Relaxed structures from a DFT study of CCCC adsorbed on Si-terminated tetragonal MoSi2(112)

They can include metastable forms and reference structures, such as a clean host or a free molecule. Learned potentials proposed many of the starting structures, and made any amorphous part.

A slab (C4Mo24Si60), relaxed in rev-vdW-DF2 with the first 48 atoms held:
88
Lattice="12.8556 0 0 -3.222 9.6417 0 0 0 22.5" pbc="T T F"
Si 3.178 3.18 6
Si 9.606 3.18 6
Si -0.039 6.394 6
Si 6.389 6.394 6
Si 3.172 9.608 6
Si 9.6 9.608 6
Si 5.609 2.397 6.673
Si 12.036 2.397 6.673
Si 2.392 5.611 6.673
Si 8.82 5.611 6.673
Si -0.825 8.825 6.673
Si 5.603 8.825 6.673
Mo 1.581 1.583 7.321
Mo 8.009 1.583 7.321
Mo 4.793 4.797 7.321
Mo 11.22 4.797 7.321
Mo 1.576 8.011 7.321
Mo 8.004 8.011 7.321
Si 3.982 0.769 7.968
Si 10.41 0.769 7.968
Si 0.765 3.983 7.968
Si 7.193 3.983 7.968
Si 3.977 7.197 7.968
Si 10.404 7.197 7.968
Si 3.196 3.199 8.641
Si 9.624 3.199 8.641
Si -0.02 6.413 8.641
Si 6.407 6.413 8.641
Si 3.191 9.627 8.641
Si 9.619 9.627 8.641
Mo 5.597 2.385 9.289
Mo 12.024 2.385 9.289
Mo 2.38 5.599 9.289
Mo 8.808 5.599 9.289
Mo -0.836 8.813 9.289
Mo 5.591 8.813 9.289
Si 1.57 1.571 9.937
Si 7.997 1.571 9.937
Si 4.781 4.785 9.937
Si 11.209 4.785 9.937
Si 1.564 7.999 9.937
Si 7.992 7.999 9.937
Si 4 0.787 10.609
Si 10.428 0.787 10.609
Si 0.784 4.001 10.609
Si 7.212 4.001 10.609
Si 3.995 7.215 10.609
Si 10.423 7.215 10.609
Mo 3.198 3.183 11.256
Mo 9.629 3.202 11.308
Mo -0.041 6.404 11.29
Mo 6.394 6.406 11.268
Mo 3.194 9.621 11.279
Mo 9.601 9.62 11.255
Si 5.57 2.418 11.873
Si 12.024 2.372 11.883
Si 2.365 5.617 11.923
Si 8.816 5.607 11.864
Si -0.801 8.817 11.87
Si 5.609 8.821 11.853
Si 1.6 1.563 12.544
Si 4.843 4.8 12.563
Si 7.986 1.548 12.654
Si 11.172 4.829 12.691
Si 7.971 8.019 12.717
Si 1.567 7.972 12.801
Mo 0.781 3.989 13.134
Mo 10.387 7.269 13.126
Mo 4.032 0.815 13.161
Mo 10.463 0.802 13.223
Mo 7.231 4.033 13.2
Mo 4.02 7.204 13.199
Si -3.205 9.632 13.816
Si 9.534 3.06 13.9
Si 6.335 6.39 13.871
Si 3.175 9.542 13.891
Si -0.162 6.727 13.968
Si 5.851 2.258 14.338
Si 3.026 2.862 14.259
Si 8.674 5.947 14.344
Si 5.658 8.879 14.331
C -1.046 4.123 14.45
Si -0.886 9.046 14.398
Si 2.846 5.267 14.468
Si -0.408 2.357 14.655
C -0.056 5.102 14.89
C 1.326 3.085 15.142
C 1.233 4.543 15.25

A slab (C4Mo24Si60), relaxed in rev-vdW-DF2 with the first 48 atoms held:
88
Lattice="12.8556 0 0 -3.222 9.6417 0 0 0 22.5" pbc="T T F"
Si 3.178 3.18 6
Si 9.606 3.18 6
Si -0.039 6.394 6
Si 6.389 6.394 6
Si 3.172 9.608 6
Si 9.6 9.608 6
Si 5.609 2.397 6.673
Si 12.036 2.397 6.673
Si 2.392 5.611 6.673
Si 8.82 5.611 6.673
Si -0.825 8.825 6.673
Si 5.603 8.825 6.673
Mo 1.581 1.583 7.321
Mo 8.009 1.583 7.321
Mo 4.793 4.797 7.321
Mo 11.22 4.797 7.321
Mo 1.576 8.011 7.321
Mo 8.004 8.011 7.321
Si 3.982 0.769 7.968
Si 10.41 0.769 7.968
Si 0.765 3.983 7.968
Si 7.193 3.983 7.968
Si 3.977 7.197 7.968
Si 10.404 7.197 7.968
Si 3.196 3.199 8.641
Si 9.624 3.199 8.641
Si -0.02 6.413 8.641
Si 6.407 6.413 8.641
Si 3.191 9.627 8.641
Si 9.619 9.627 8.641
Mo 5.597 2.385 9.289
Mo 12.024 2.385 9.289
Mo 2.38 5.599 9.289
Mo 8.808 5.599 9.289
Mo -0.836 8.813 9.289
Mo 5.591 8.813 9.289
Si 1.57 1.571 9.937
Si 7.997 1.571 9.937
Si 4.781 4.785 9.937
Si 11.209 4.785 9.937
Si 1.564 7.999 9.937
Si 7.992 7.999 9.937
Si 4 0.787 10.609
Si 10.428 0.787 10.609
Si 0.784 4.001 10.609
Si 7.212 4.001 10.609
Si 3.995 7.215 10.609
Si 10.423 7.215 10.609
Mo 3.196 3.183 11.279
Mo 9.613 3.212 11.296
Mo -0.033 6.417 11.333
Mo 6.394 6.413 11.269
Mo 3.196 9.61 11.268
Mo 9.599 9.599 11.258
Si 12.059 2.348 11.891
Si 5.596 2.417 11.854
Si 2.381 5.608 11.933
Si 8.83 5.612 11.869
Si -0.81 8.815 11.889
Si 5.587 8.826 11.856
Si 1.577 1.524 12.598
Si 4.813 4.821 12.566
Si 11.192 4.825 12.649
Si 7.962 8.052 12.631
Si 7.985 1.577 12.67
Si 1.563 7.997 12.745
Mo 4.107 0.793 13.123
Mo 0.836 3.965 13.063
Mo 10.407 0.829 13.184
Mo 7.196 4.056 13.188
Mo 3.985 7.214 13.194
Mo -2.417 7.326 13.266
Si 9.414 3.206 13.9
Si 6.266 6.412 13.882
Si 3.184 9.592 13.866
Si 9.377 9.634 14.039
Si -0.22 6.281 14.051
Si 3.13 3.049 14.188
Si 5.745 2.349 14.313
Si 8.575 6.075 14.319
Si 5.578 8.955 14.335
Si 11.662 2.93 14.357
Si -0.915 9.295 14.399
Si 2.626 5.361 14.496
C 1.108 1.077 14.683
C 1.42 2.511 14.903
C 0.8 4.994 15.009
C 0.417 3.55 15.176

A slab (C4Mo24Si60), relaxed in rev-vdW-DF2 with the first 48 atoms held:
88
Lattice="12.8556 0 0 -3.222 9.6417 0 0 0 22.5" pbc="T T F"
Si 3.178 3.18 6
Si 9.606 3.18 6
Si -0.039 6.394 6
Si 6.389 6.394 6
Si 3.172 9.608 6
Si 9.6 9.608 6
Si 5.609 2.397 6.673
Si 12.036 2.397 6.673
Si 2.392 5.611 6.673
Si 8.82 5.611 6.673
Si -0.825 8.825 6.673
Si 5.603 8.825 6.673
Mo 1.581 1.583 7.321
Mo 8.009 1.583 7.321
Mo 4.793 4.797 7.321
Mo 11.22 4.797 7.321
Mo 1.576 8.011 7.321
Mo 8.004 8.011 7.321
Si 3.982 0.769 7.968
Si 10.41 0.769 7.968
Si 0.765 3.983 7.968
Si 7.193 3.983 7.968
Si 3.977 7.197 7.968
Si 10.404 7.197 7.968
Si 3.196 3.199 8.641
Si 9.624 3.199 8.641
Si -0.02 6.413 8.641
Si 6.407 6.413 8.641
Si 3.191 9.627 8.641
Si 9.619 9.627 8.641
Mo 5.597 2.385 9.289
Mo 12.024 2.385 9.289
Mo 2.38 5.599 9.289
Mo 8.808 5.599 9.289
Mo -0.836 8.813 9.289
Mo 5.591 8.813 9.289
Si 1.57 1.571 9.937
Si 7.997 1.571 9.937
Si 4.781 4.785 9.937
Si 11.209 4.785 9.937
Si 1.564 7.999 9.937
Si 7.992 7.999 9.937
Si 4 0.787 10.609
Si 10.428 0.787 10.609
Si 0.784 4.001 10.609
Si 7.212 4.001 10.609
Si 3.995 7.215 10.609
Si 10.423 7.215 10.609
Mo 3.184 3.185 11.268
Mo 9.621 3.192 11.307
Mo -0.023 6.416 11.277
Mo 6.413 6.411 11.296
Mo 3.182 9.606 11.271
Mo 9.605 9.626 11.294
Si 5.587 2.386 11.852
Si 12.029 2.381 11.895
Si 2.397 5.625 11.855
Si 8.837 5.584 11.891
Si -0.823 8.823 11.909
Si 5.623 8.806 11.857
Si -1.569 4.839 12.502
Si 7.974 1.556 12.588
Si 1.562 1.601 12.652
Si 4.793 4.777 12.661
Si 1.592 8.042 12.716
Si 8.012 8.031 12.715
Mo 4.009 0.797 13.178
Mo 10.454 0.832 13.234
Mo 0.807 4.018 13.157
Mo 7.193 3.981 13.153
Mo 4.023 7.231 13.171
Mo 10.43 7.235 13.183
Si 3.158 3.112 13.872
Si 0.31 6.339 13.901
Si 6.302 6.414 13.884
Si 3.15 9.626 13.883
Si 9.572 9.603 13.934
Si 9.261 2.909 14.164
Si 5.668 2.42 14.339
Si 2.707 5.436 14.348
Si 5.496 9.07 14.334
Si 11.83 2.886 14.437
Si 8.546 5.799 14.354
Si -0.95 9.114 14.504
C -0.949 7.269 14.985
C -2.001 6.408 15.136
C 10.417 3.891 15.233
C 10.114 5.247 15.354

A slab (C4Mo24Si60), relaxed in rev-vdW-DF2 with the first 48 atoms held:
88
Lattice="12.8556 0 0 -3.222 9.6417 0 0 0 22.5" pbc="T T F"
Si 3.178 3.18 6
Si 9.606 3.18 6
Si -0.039 6.394 6
Si 6.389 6.394 6
Si 3.172 9.608 6
Si 9.6 9.608 6
Si 5.609 2.397 6.673
Si 12.036 2.397 6.673
Si 2.392 5.611 6.673
Si 8.82 5.611 6.673
Si -0.825 8.825 6.673
Si 5.603 8.825 6.673
Mo 1.581 1.583 7.321
Mo 8.009 1.583 7.321
Mo 4.793 4.797 7.321
Mo 11.22 4.797 7.321
Mo 1.576 8.011 7.321
Mo 8.004 8.011 7.321
Si 3.982 0.769 7.968
Si 10.41 0.769 7.968
Si 0.765 3.983 7.968
Si 7.193 3.983 7.968
Si 3.977 7.197 7.968
Si 10.404 7.197 7.968
Si 3.196 3.199 8.641
Si 9.624 3.199 8.641
Si -0.02 6.413 8.641
Si 6.407 6.413 8.641
Si 3.191 9.627 8.641
Si 9.619 9.627 8.641
Mo 5.597 2.385 9.289
Mo 12.024 2.385 9.289
Mo 2.38 5.599 9.289
Mo 8.808 5.599 9.289
Mo -0.836 8.813 9.289
Mo 5.591 8.813 9.289
Si 1.57 1.571 9.937
Si 7.997 1.571 9.937
Si 4.781 4.785 9.937
Si 11.209 4.785 9.937
Si 1.564 7.999 9.937
Si 7.992 7.999 9.937
Si 4 0.787 10.609
Si 10.428 0.787 10.609
Si 0.784 4.001 10.609
Si 7.212 4.001 10.609
Si 3.995 7.215 10.609
Si 10.423 7.215 10.609
Mo 3.199 3.193 11.278
Mo 9.607 3.193 11.254
Mo -0.018 6.396 11.254
Mo 6.412 6.416 11.308
Mo 3.176 9.62 11.268
Mo 9.598 9.618 11.29
Si -0.795 2.389 11.87
Si 5.613 2.394 11.853
Si 2.354 5.632 11.873
Si 8.808 5.585 11.884
Si -0.852 8.831 11.924
Si 5.6 8.821 11.863
Si 11.24 4.776 12.544
Si 1.625 8.014 12.564
Si 7.977 1.59 12.716
Si 4.77 4.762 12.656
Si 7.956 8.044 12.689
Si 1.572 1.544 12.802
Mo 10.392 0.842 13.127
Mo 10.42 7.201 13.134
Mo 4.024 0.777 13.199
Mo 0.815 4.029 13.16
Mo 7.245 4.016 13.222
Mo 4.014 7.248 13.201
Si 9.656 3.205 13.815
Si 3.181 3.114 13.891
Si 6.32 6.275 13.9
Si 3.118 9.603 13.87
Si 12.698 0.3 13.966
Si 5.672 2.443 14.331
Si 2.634 5.471 14.339
Si -0.194 6.071 14.264
Si 5.46 9.158 14.344
Si 11.975 2.619 14.399
C 8.591 7.337 14.449
Si -0.368 8.476 14.469
Si 9.231 5.571 14.655
C 9.581 8.316 14.888
C -1.892 6.3 15.145
C -1.985 7.758 15.25

A slab (C4Mo24Si60), relaxed in rev-vdW-DF2 with the first 48 atoms held:
88
Lattice="12.8556 0 0 -3.222 9.6417 0 0 0 22.5" pbc="T T F"
Si 3.178 3.18 6
Si 9.606 3.18 6
Si -0.039 6.394 6
Si 6.389 6.394 6
Si 3.172 9.608 6
Si 9.6 9.608 6
Si 5.609 2.397 6.673
Si 12.036 2.397 6.673
Si 2.392 5.611 6.673
Si 8.82 5.611 6.673
Si -0.825 8.825 6.673
Si 5.603 8.825 6.673
Mo 1.581 1.583 7.321
Mo 8.009 1.583 7.321
Mo 4.793 4.797 7.321
Mo 11.22 4.797 7.321
Mo 1.576 8.011 7.321
Mo 8.004 8.011 7.321
Si 3.982 0.769 7.968
Si 10.41 0.769 7.968
Si 0.765 3.983 7.968
Si 7.193 3.983 7.968
Si 3.977 7.197 7.968
Si 10.404 7.197 7.968
Si 3.196 3.199 8.641
Si 9.624 3.199 8.641
Si -0.02 6.413 8.641
Si 6.407 6.413 8.641
Si 3.191 9.627 8.641
Si 9.619 9.627 8.641
Mo 5.597 2.385 9.289
Mo 12.024 2.385 9.289
Mo 2.38 5.599 9.289
Mo 8.808 5.599 9.289
Mo -0.836 8.813 9.289
Mo 5.591 8.813 9.289
Si 1.57 1.571 9.937
Si 7.997 1.571 9.937
Si 4.781 4.785 9.937
Si 11.209 4.785 9.937
Si 1.564 7.999 9.937
Si 7.992 7.999 9.937
Si 4 0.787 10.609
Si 10.428 0.787 10.609
Si 0.784 4.001 10.609
Si 7.212 4.001 10.609
Si 3.995 7.215 10.609
Si 10.423 7.215 10.609
Mo 3.185 3.168 11.302
Mo 9.617 3.198 11.263
Mo -0.019 6.413 11.267
Mo 6.397 6.409 11.279
Mo 3.197 9.612 11.298
Mo 9.602 9.626 11.274
Si 8.814 5.625 11.848
Si -0.865 8.818 11.849
Si -0.797 2.396 11.861
Si 5.606 2.373 11.919
Si 2.398 5.593 11.871
Si 5.604 8.841 11.868
Si 1.672 7.919 12.531
Si 8.058 1.617 12.59
Si 1.563 1.593 12.729
Si 11.184 4.799 12.672
Si 8 8.021 12.731
Si 4.77 4.746 12.773
Mo 4.062 0.689 13.154
Mo 10.441 0.832 13.187
Mo 7.212 4.029 13.184
Mo 0.805 4.061 13.19
Mo 10.421 7.239 13.177
Mo 4.062 7.255 13.152
Si 12.805 0.048 13.856
Si 9.542 3.204 13.871
Si -0.109 6.445 13.868
Si 6.398 6.386 13.878
Si 3.088 3.208 14.008
Si 3.235 9.584 14.2
Si 11.9 2.693 14.347
Si 8.842 5.717 14.324
C 0.799 8.231 14.27
Si 2.744 5.535 14.354
Si 5.776 8.776 14.352
Si 5.916 2.282 14.491
Si -0.919 9.13 14.482
C 4.084 1.999 15.044
C 1.549 9.234 15.002
C 3.729 0.631 15.304
